Relaxed structures from a DFT study of SiCl3I adsorbed on Si-terminated tetragonal MoSi2(112)

They can include metastable forms and reference structures, such as a clean host or a free molecule. Learned potentials proposed many of the starting structures, and made any amorphous part.

A slab (Cl3IMo24Si61), relaxed in rev-vdW-DF2 with the first 48 atoms held:
89
Lattice="12.8556 0 0 -3.222 9.6417 0 0 0 27.5" pbc="T T F"
Si 3.178 3.18 6
Si 9.606 3.18 6
Si -0.039 6.394 6
Si 6.389 6.394 6
Si 3.172 9.608 6
Si 9.6 9.608 6
Si 5.609 2.397 6.673
Si 12.036 2.397 6.673
Si 2.392 5.611 6.673
Si 8.82 5.611 6.673
Si -0.825 8.825 6.673
Si 5.603 8.825 6.673
Mo 1.581 1.583 7.321
Mo 8.009 1.583 7.321
Mo 4.793 4.797 7.321
Mo 11.22 4.797 7.321
Mo 1.576 8.011 7.321
Mo 8.004 8.011 7.321
Si 3.982 0.769 7.968
Si 10.41 0.769 7.968
Si 0.765 3.983 7.968
Si 7.193 3.983 7.968
Si 3.977 7.197 7.968
Si 10.404 7.197 7.968
Si 3.196 3.199 8.641
Si 9.624 3.199 8.641
Si -0.02 6.413 8.641
Si 6.407 6.413 8.641
Si 3.191 9.627 8.641
Si 9.619 9.627 8.641
Mo 5.597 2.385 9.289
Mo 12.024 2.385 9.289
Mo 2.38 5.599 9.289
Mo 8.808 5.599 9.289
Mo -0.836 8.813 9.289
Mo 5.591 8.813 9.289
Si 1.57 1.571 9.937
Si 7.997 1.571 9.937
Si 4.781 4.785 9.937
Si 11.209 4.785 9.937
Si 1.564 7.999 9.937
Si 7.992 7.999 9.937
Si 4 0.787 10.609
Si 10.428 0.787 10.609
Si 0.784 4.001 10.609
Si 7.212 4.001 10.609
Si 3.995 7.215 10.609
Si 10.423 7.215 10.609
Mo 3.189 3.189 11.264
Mo 9.616 3.189 11.261
Mo -0.027 6.403 11.263
Mo 6.4 6.404 11.263
Mo 3.183 9.617 11.261
Mo 9.61 9.617 11.258
Si 12.037 2.403 11.846
Si -0.826 8.833 11.844
Si 5.61 2.404 11.851
Si 2.394 5.616 11.853
Si 8.819 5.617 11.852
Si 5.604 8.831 11.852
Si 1.59 1.572 12.737
Si 8.018 1.573 12.732
Si 4.801 4.786 12.734
Si 11.229 4.785 12.729
Si 1.588 7.999 12.728
Si 8.013 8.001 12.734
Mo 4.026 0.808 13.164
Mo 10.452 0.809 13.165
Mo 0.808 4.021 13.167
Mo 7.235 4.022 13.168
Mo -2.409 7.235 13.161
Mo 4.018 7.236 13.168
Si 3.22 3.155 13.863
Si 9.646 3.156 13.86
Si 0 6.363 13.86
Si 6.433 6.372 13.861
Si 3.215 9.585 13.859
Si 9.647 9.582 13.851
Si -0.62 2.31 14.321
Si 5.804 2.315 14.331
Si 2.59 5.529 14.335
Si 9.025 5.528 14.332
Si -0.613 8.732 14.312
Si 5.798 8.746 14.333
Cl 8.45 8.496 17.18
I 1.377 1.475 17.437
Cl -1.272 7.486 17.668
Si -2.65 8.925 18.137
Cl -2.966 8.897 20.153

A slab (Cl3IMo24Si61), relaxed in rev-vdW-DF2 with the first 48 atoms held:
89
Lattice="12.8556 0 0 -3.222 9.6417 0 0 0 27.5" pbc="T T F"
Si 3.178 3.18 6
Si 9.606 3.18 6
Si -0.039 6.394 6
Si 6.389 6.394 6
Si 3.172 9.608 6
Si 9.6 9.608 6
Si 5.609 2.397 6.673
Si 12.036 2.397 6.673
Si 2.392 5.611 6.673
Si 8.82 5.611 6.673
Si -0.825 8.825 6.673
Si 5.603 8.825 6.673
Mo 1.581 1.583 7.321
Mo 8.009 1.583 7.321
Mo 4.793 4.797 7.321
Mo 11.22 4.797 7.321
Mo 1.576 8.011 7.321
Mo 8.004 8.011 7.321
Si 3.982 0.769 7.968
Si 10.41 0.769 7.968
Si 0.765 3.983 7.968
Si 7.193 3.983 7.968
Si 3.977 7.197 7.968
Si 10.404 7.197 7.968
Si 3.196 3.199 8.641
Si 9.624 3.199 8.641
Si -0.02 6.413 8.641
Si 6.407 6.413 8.641
Si 3.191 9.627 8.641
Si 9.619 9.627 8.641
Mo 5.597 2.385 9.289
Mo 12.024 2.385 9.289
Mo 2.38 5.599 9.289
Mo 8.808 5.599 9.289
Mo -0.836 8.813 9.289
Mo 5.591 8.813 9.289
Si 1.57 1.571 9.937
Si 7.997 1.571 9.937
Si 4.781 4.785 9.937
Si 11.209 4.785 9.937
Si 1.564 7.999 9.937
Si 7.992 7.999 9.937
Si 4 0.787 10.609
Si 10.428 0.787 10.609
Si 0.784 4.001 10.609
Si 7.212 4.001 10.609
Si 3.995 7.215 10.609
Si 10.423 7.215 10.609
Mo 3.19 3.189 11.262
Mo 9.615 3.189 11.261
Mo -0.028 6.404 11.262
Mo 6.4 6.403 11.262
Mo 3.183 9.617 11.262
Mo 9.612 9.617 11.264
Si 12.034 2.407 11.839
Si 2.394 5.618 11.849
Si 5.609 2.403 11.852
Si 8.822 5.616 11.851
Si -0.824 8.83 11.854
Si 5.603 8.831 11.851
Si 1.595 1.57 12.729
Si 8.019 1.573 12.732
Si 4.803 4.786 12.731
Si 11.228 4.786 12.739
Si 1.586 8.001 12.729
Si 8.013 7.999 12.729
Mo 4.024 0.808 13.169
Mo 10.451 0.808 13.165
Mo 0.809 4.022 13.157
Mo 7.235 4.023 13.169
Mo -2.408 7.236 13.17
Mo 4.019 7.236 13.169
Si 3.219 3.155 13.86
Si 9.652 3.155 13.86
Si 0.007 6.365 13.86
Si 6.431 6.369 13.859
Si 3.216 9.582 13.859
Si 9.641 9.576 13.863
Si -0.605 2.305 14.3
Si 5.814 2.308 14.332
Si 2.589 5.526 14.325
Si 9.017 5.525 14.33
Si -0.617 8.735 14.336
Si 5.812 8.738 14.33
I -1.438 5.178 17.207
Cl 1.925 3.688 17.587
Cl 12.186 1.613 17.697
Si -0.009 3.482 18.227
Cl -0.049 3.629 20.263

A slab (Cl3IMo24Si61), relaxed in rev-vdW-DF2 with the first 48 atoms held:
89
Lattice="12.8556 0 0 -3.222 9.6417 0 0 0 27.5" pbc="T T F"
Si 3.178 3.18 6
Si 9.606 3.18 6
Si -0.039 6.394 6
Si 6.389 6.394 6
Si 3.172 9.608 6
Si 9.6 9.608 6
Si 5.609 2.397 6.673
Si 12.036 2.397 6.673
Si 2.392 5.611 6.673
Si 8.82 5.611 6.673
Si -0.825 8.825 6.673
Si 5.603 8.825 6.673
Mo 1.581 1.583 7.321
Mo 8.009 1.583 7.321
Mo 4.793 4.797 7.321
Mo 11.22 4.797 7.321
Mo 1.576 8.011 7.321
Mo 8.004 8.011 7.321
Si 3.982 0.769 7.968
Si 10.41 0.769 7.968
Si 0.765 3.983 7.968
Si 7.193 3.983 7.968
Si 3.977 7.197 7.968
Si 10.404 7.197 7.968
Si 3.196 3.199 8.641
Si 9.624 3.199 8.641
Si -0.02 6.413 8.641
Si 6.407 6.413 8.641
Si 3.191 9.627 8.641
Si 9.619 9.627 8.641
Mo 5.597 2.385 9.289
Mo 12.024 2.385 9.289
Mo 2.38 5.599 9.289
Mo 8.808 5.599 9.289
Mo -0.836 8.813 9.289
Mo 5.591 8.813 9.289
Si 1.57 1.571 9.937
Si 7.997 1.571 9.937
Si 4.781 4.785 9.937
Si 11.209 4.785 9.937
Si 1.564 7.999 9.937
Si 7.992 7.999 9.937
Si 4 0.787 10.609
Si 10.428 0.787 10.609
Si 0.784 4.001 10.609
Si 7.212 4.001 10.609
Si 3.995 7.215 10.609
Si 10.423 7.215 10.609
Mo 3.188 3.189 11.263
Mo 9.617 3.188 11.264
Mo -0.026 6.403 11.27
Mo 6.399 6.403 11.263
Mo 3.183 9.615 11.262
Mo 9.61 9.618 11.264
Si 5.61 2.405 11.849
Si 8.815 5.619 11.837
Si -0.829 8.839 11.826
Si 12.037 2.401 11.856
Si 2.393 5.613 11.854
Si 5.604 8.83 11.854
Si 1.59 1.571 12.735
Si 8.019 1.569 12.731
Si 4.803 4.784 12.73
Si 11.232 4.781 12.723
Si 1.596 7.998 12.718
Si 8.011 7.998 12.734
Mo 4.027 0.808 13.166
Mo 10.453 0.807 13.17
Mo 0.808 4.02 13.173
Mo 7.234 4.021 13.17
Mo -2.41 7.236 13.157
Mo 4.018 7.236 13.169
Si 3.222 3.148 13.862
Si 9.65 3.143 13.864
Si -0.002 6.35 13.87
Si 6.431 6.365 13.862
Si 3.217 9.578 13.861
Si 9.644 9.572 13.865
Si -0.602 2.295 14.34
Si 5.823 2.299 14.327
Si 2.611 5.512 14.334
Si 9.049 5.508 14.291
Si -0.588 8.706 14.275
Si 5.813 8.732 14.337
Cl 8.561 7.649 17.323
Cl 11.023 5.377 17.363
I -0.852 8.909 17.562
Si 10.377 7.162 18.117
Cl 10.203 7.006 20.144

A slab (Cl3IMo24Si61), relaxed in rev-vdW-DF2 with the first 48 atoms held:
89
Lattice="12.8556 0 0 -3.222 9.6417 0 0 0 27.5" pbc="T T F"
Si 3.178 3.18 6
Si 9.606 3.18 6
Si -0.039 6.394 6
Si 6.389 6.394 6
Si 3.172 9.608 6
Si 9.6 9.608 6
Si 5.609 2.397 6.673
Si 12.036 2.397 6.673
Si 2.392 5.611 6.673
Si 8.82 5.611 6.673
Si -0.825 8.825 6.673
Si 5.603 8.825 6.673
Mo 1.581 1.583 7.321
Mo 8.009 1.583 7.321
Mo 4.793 4.797 7.321
Mo 11.22 4.797 7.321
Mo 1.576 8.011 7.321
Mo 8.004 8.011 7.321
Si 3.982 0.769 7.968
Si 10.41 0.769 7.968
Si 0.765 3.983 7.968
Si 7.193 3.983 7.968
Si 3.977 7.197 7.968
Si 10.404 7.197 7.968
Si 3.196 3.199 8.641
Si 9.624 3.199 8.641
Si -0.02 6.413 8.641
Si 6.407 6.413 8.641
Si 3.191 9.627 8.641
Si 9.619 9.627 8.641
Mo 5.597 2.385 9.289
Mo 12.024 2.385 9.289
Mo 2.38 5.599 9.289
Mo 8.808 5.599 9.289
Mo -0.836 8.813 9.289
Mo 5.591 8.813 9.289
Si 1.57 1.571 9.937
Si 7.997 1.571 9.937
Si 4.781 4.785 9.937
Si 11.209 4.785 9.937
Si 1.564 7.999 9.937
Si 7.992 7.999 9.937
Si 4 0.787 10.609
Si 10.428 0.787 10.609
Si 0.784 4.001 10.609
Si 7.212 4.001 10.609
Si 3.995 7.215 10.609
Si 10.423 7.215 10.609
Mo 3.189 3.188 11.263
Mo 9.616 3.19 11.263
Mo -0.029 6.405 11.262
Mo 6.4 6.403 11.262
Mo 3.184 9.617 11.262
Mo 9.611 9.615 11.262
Si 12.034 2.406 11.838
Si 2.393 5.62 11.847
Si 5.609 2.402 11.853
Si 8.82 5.617 11.852
Si -0.825 8.831 11.854
Si 5.603 8.832 11.851
Si 1.595 1.568 12.73
Si 8.018 1.571 12.732
Si 4.804 4.785 12.728
Si 11.23 4.785 12.732
Si 1.586 8 12.731
Si 8.014 7.998 12.729
Mo 4.024 0.808 13.169
Mo 10.453 0.808 13.167
Mo 0.809 4.024 13.157
Mo 7.235 4.022 13.168
Mo -2.408 7.236 13.17
Mo 4.019 7.236 13.169
Si 9.649 3.148 13.862
Si 3.218 3.151 13.861
Si 0.007 6.361 13.86
Si 6.433 6.364 13.86
Si 3.217 9.581 13.86
Si 9.645 9.573 13.86
Si -0.588 2.295 14.296
Si 5.817 2.307 14.334
Si 2.604 5.514 14.321
Si 9.035 5.514 14.332
Si -0.606 8.721 14.338
Si 5.822 8.729 14.328
I 1.994 1.697 17.168
Cl 0.927 5.197 17.635
Cl 11.393 2.887 17.661
Si 0.469 3.289 18.22
Cl 0.593 3.176 20.255

A slab (Cl3IMo24Si61), relaxed in rev-vdW-DF2 with the first 48 atoms held:
89
Lattice="12.8556 0 0 -3.222 9.6417 0 0 0 27.5" pbc="T T F"
Si 3.178 3.18 6
Si 9.606 3.18 6
Si -0.039 6.394 6
Si 6.389 6.394 6
Si 3.172 9.608 6
Si 9.6 9.608 6
Si 5.609 2.397 6.673
Si 12.036 2.397 6.673
Si 2.392 5.611 6.673
Si 8.82 5.611 6.673
Si -0.825 8.825 6.673
Si 5.603 8.825 6.673
Mo 1.581 1.583 7.321
Mo 8.009 1.583 7.321
Mo 4.793 4.797 7.321
Mo 11.22 4.797 7.321
Mo 1.576 8.011 7.321
Mo 8.004 8.011 7.321
Si 3.982 0.769 7.968
Si 10.41 0.769 7.968
Si 0.765 3.983 7.968
Si 7.193 3.983 7.968
Si 3.977 7.197 7.968
Si 10.404 7.197 7.968
Si 3.196 3.199 8.641
Si 9.624 3.199 8.641
Si -0.02 6.413 8.641
Si 6.407 6.413 8.641
Si 3.191 9.627 8.641
Si 9.619 9.627 8.641
Mo 5.597 2.385 9.289
Mo 12.024 2.385 9.289
Mo 2.38 5.599 9.289
Mo 8.808 5.599 9.289
Mo -0.836 8.813 9.289
Mo 5.591 8.813 9.289
Si 1.57 1.571 9.937
Si 7.997 1.571 9.937
Si 4.781 4.785 9.937
Si 11.209 4.785 9.937
Si 1.564 7.999 9.937
Si 7.992 7.999 9.937
Si 4 0.787 10.609
Si 10.428 0.787 10.609
Si 0.784 4.001 10.609
Si 7.212 4.001 10.609
Si 3.995 7.215 10.609
Si 10.423 7.215 10.609
Mo 3.188 3.188 11.262
Mo 9.615 3.191 11.263
Mo -0.029 6.403 11.263
Mo 6.4 6.402 11.264
Mo 3.182 9.617 11.263
Mo 9.613 9.617 11.27
Si 12.032 2.412 11.826
Si 2.394 5.619 11.849
Si 5.598 8.833 11.837
Si 5.609 2.402 11.854
Si 8.82 5.615 11.856
Si -0.823 8.827 11.854
Si 1.601 1.57 12.719
Si 8.017 1.571 12.734
Si 4.802 4.782 12.731
Si 11.229 4.785 12.735
Si 1.586 7.998 12.73
Si 8.016 7.995 12.724
Mo 4.023 0.808 13.169
Mo 10.451 0.808 13.157
Mo 0.81 4.022 13.166
Mo 7.236 4.021 13.17
Mo -2.409 7.234 13.173
Mo 4.018 7.235 13.17
Si 9.649 3.145 13.864
Si 3.222 3.15 13.861
Si 0.006 6.362 13.862
Si 6.434 6.357 13.864
Si 3.214 9.579 13.862
Si 9.637 9.564 13.871
Si -0.583 2.278 14.275
Si 5.818 2.305 14.337
Si 2.606 5.513 14.327
Si 9.037 5.508 14.34
Si -0.605 8.726 14.334
Si 5.831 8.723 14.291
Cl 8.527 1.291 17.287
Cl 7.736 8.629 17.397
I 11.982 2.509 17.562
Si 10.324 0.791 18.116
Cl 10.117 0.666 20.142
